Relaxed structures: P4/mmm FePt(101) on Fddd TiSi2(001)

3 cells of FePt(101) on 2 of TiSi2(001), with [10-1] along [110]; the film is strained by +3.3% and +1.0% in the plane and −2.4% along its normal. The learned potential PET-MAD placed the film on the substrate, for up to three pairs of terminations. DFT then relaxed up to 6 Å on each side of the interface, with the rest of the substrate held and the rest of the film rigid, and the same atoms of each slab alone.

The interface (18 Fe, 18 Pt, 24 Si and 12 Ti atoms), relaxed in r2SCAN+rVV10:
72
Lattice="4.7565 0 0 -0.0416 8.2623 0 0 0 38.4" pbc="T T F"
Ti 2.353 4.13 7.54
Ti 4.711 8.261 7.54
Si 2.381 1.488 7.562
Si 4.732 2.642 7.564
Si -0.018 5.619 7.562
Si 2.333 6.773 7.564
Ti 2.377 -0.001 9.643
Ti 4.735 4.131 9.643
Si 0.021 1.376 9.67
Si 2.334 2.752 9.669
Si 2.378 5.507 9.67
Si 4.692 6.883 9.669
Si 1.158 0.661 11.775
Ti 3.556 2.065 11.778
Si 1.195 3.47 11.775
Si 3.516 4.792 11.775
Ti 1.157 6.197 11.778
Si 3.552 7.601 11.775
Si 3.53 0.66 13.894
Ti 1.171 2.069 13.893
Si 3.579 3.477 13.901
Si 1.13 4.791 13.901
Ti 3.539 6.197 13.894
Si 1.187 7.604 13.886
Ti 0.009 0.002 16.026
Si 2.402 1.419 16.004
Si 4.707 2.716 16.025
Si 0.005 5.543 16.032
Si 2.302 6.84 15.997
Ti 2.349 4.128 16.057
Ti 2.303 0.002 18.064
Ti 4.665 4.132 18.133
Si 4.604 1.358 18.192
Si 2.342 2.731 18.235
Si 2.361 5.468 18.246
Si 4.524 6.878 18.194
Pt 1.347 1.294 20.14
Pt 1.311 6.788 20.077
Fe 3.751 2.634 20.298
Pt 1.479 4.03 20.253
Fe 3.725 5.443 20.332
Fe 3.686 8.176 20.35
Fe 2.137 8.179 22.328
Pt 4.576 1.299 22.437
Fe 2.186 2.641 22.385
Pt 4.54 4.053 22.397
Fe 2.162 5.465 22.375
Pt 4.567 6.811 22.425
Pt 2.871 1.304 24.56
Fe 0.504 2.704 24.557
Pt 2.858 4.062 24.553
Fe 0.493 5.414 24.554
Pt 2.852 6.818 24.552
Fe 0.486 8.193 24.56
Pt 1.177 1.312 26.72
Fe 3.549 2.689 26.72
Pt 1.163 4.066 26.72
Fe 3.535 5.443 26.72
Pt 1.15 6.82 26.72
Fe 3.521 8.197 26.72
Pt 4.265 1.312 28.865
Fe 1.88 2.689 28.865
Pt 4.251 4.066 28.865
Fe 1.866 5.443 28.865
Pt 4.237 6.82 28.865
Fe 1.852 8.197 28.865
Pt 2.596 1.312 31.011
Fe 0.21 2.689 31.011
Pt 2.582 4.066 31.011
Fe 0.197 5.443 31.011
Pt 2.568 6.82 31.011
Fe 0.183 8.197 31.011

The slab of Fddd TiSi2(001) alone (24 Si and 12 Ti atoms), relaxed in r2SCAN+rVV10:
36
Lattice="4.7565 0 0 -0.0416 8.2623 0 0 0 24" pbc="T T F"
Si 2.381 1.488 6.741
Si 4.732 2.642 6.743
Ti 2.353 4.13 6.719
Si -0.018 5.619 6.741
Si 2.333 6.773 6.743
Ti 4.711 8.261 6.719
Ti 2.377 -0.001 8.822
Si 0.021 1.376 8.85
Si 2.334 2.752 8.849
Ti 4.735 4.131 8.822
Si 2.378 5.507 8.85
Si 4.692 6.883 8.849
Si 1.158 0.661 10.955
Ti 3.556 2.065 10.957
Si 1.195 3.47 10.955
Si 3.516 4.792 10.955
Ti 1.157 6.197 10.957
Si 3.552 7.601 10.955
Si 3.542 0.659 13.064
Ti 1.178 2.065 13.064
Si 3.571 3.472 13.064
Si 1.143 4.79 13.064
Ti 3.536 6.197 13.064
Si 1.172 7.603 13.064
Ti 0 0 15.222
Si 2.399 1.388 15.177
Si 4.715 2.744 15.177
Ti 2.357 4.131 15.222
Si 0 5.519 15.177
Si 2.316 6.875 15.177
Ti 2.379 0 17.317
Si 0.019 1.499 17.299
Si 2.337 2.632 17.299
Ti -0.02 4.131 17.317
Si 2.377 5.63 17.299
Si 4.695 6.763 17.299

The strained slab of P4/mmm FePt(101) alone (18 Fe and 18 Pt atoms), relaxed in r2SCAN+rVV10:
36
Lattice="4.7565 0 0 -0.0416 8.2623 0 0 0 24" pbc="T T F"
Fe 3.931 2.73 6.626
Fe 3.917 5.484 6.626
Fe 3.903 8.238 6.626
Pt 1.623 1.351 6.67
Pt 1.609 4.105 6.67
Pt 1.595 6.859 6.67
Pt 4.499 1.356 8.721
Pt 4.485 4.11 8.72
Pt 4.471 6.864 8.72
Fe 2.115 2.732 8.806
Fe 2.101 5.486 8.806
Fe 2.087 8.24 8.806
Pt 2.91 1.361 10.935
Fe 0.53 2.738 10.88
Pt 2.896 4.115 10.935
Fe 0.516 5.492 10.88
Pt 2.882 6.869 10.935
Fe 0.502 8.246 10.88
Pt 1.205 1.365 13.073
Fe 3.576 2.742 13.073
Pt 1.191 4.119 13.073
Fe 3.563 5.496 13.073
Pt 1.177 6.873 13.073
Fe 3.549 8.25 13.073
Pt 4.293 1.365 15.218
Fe 1.907 2.742 15.218
Pt 4.279 4.119 15.218
Fe 1.893 5.496 15.218
Pt 4.265 6.873 15.218
Fe 1.88 8.25 15.218
Pt 2.623 1.365 17.363
Fe 0.238 2.742 17.363
Pt 2.61 4.119 17.363
Fe 0.224 5.496 17.363
Pt 2.596 6.873 17.363
Fe 0.211 8.25 17.363
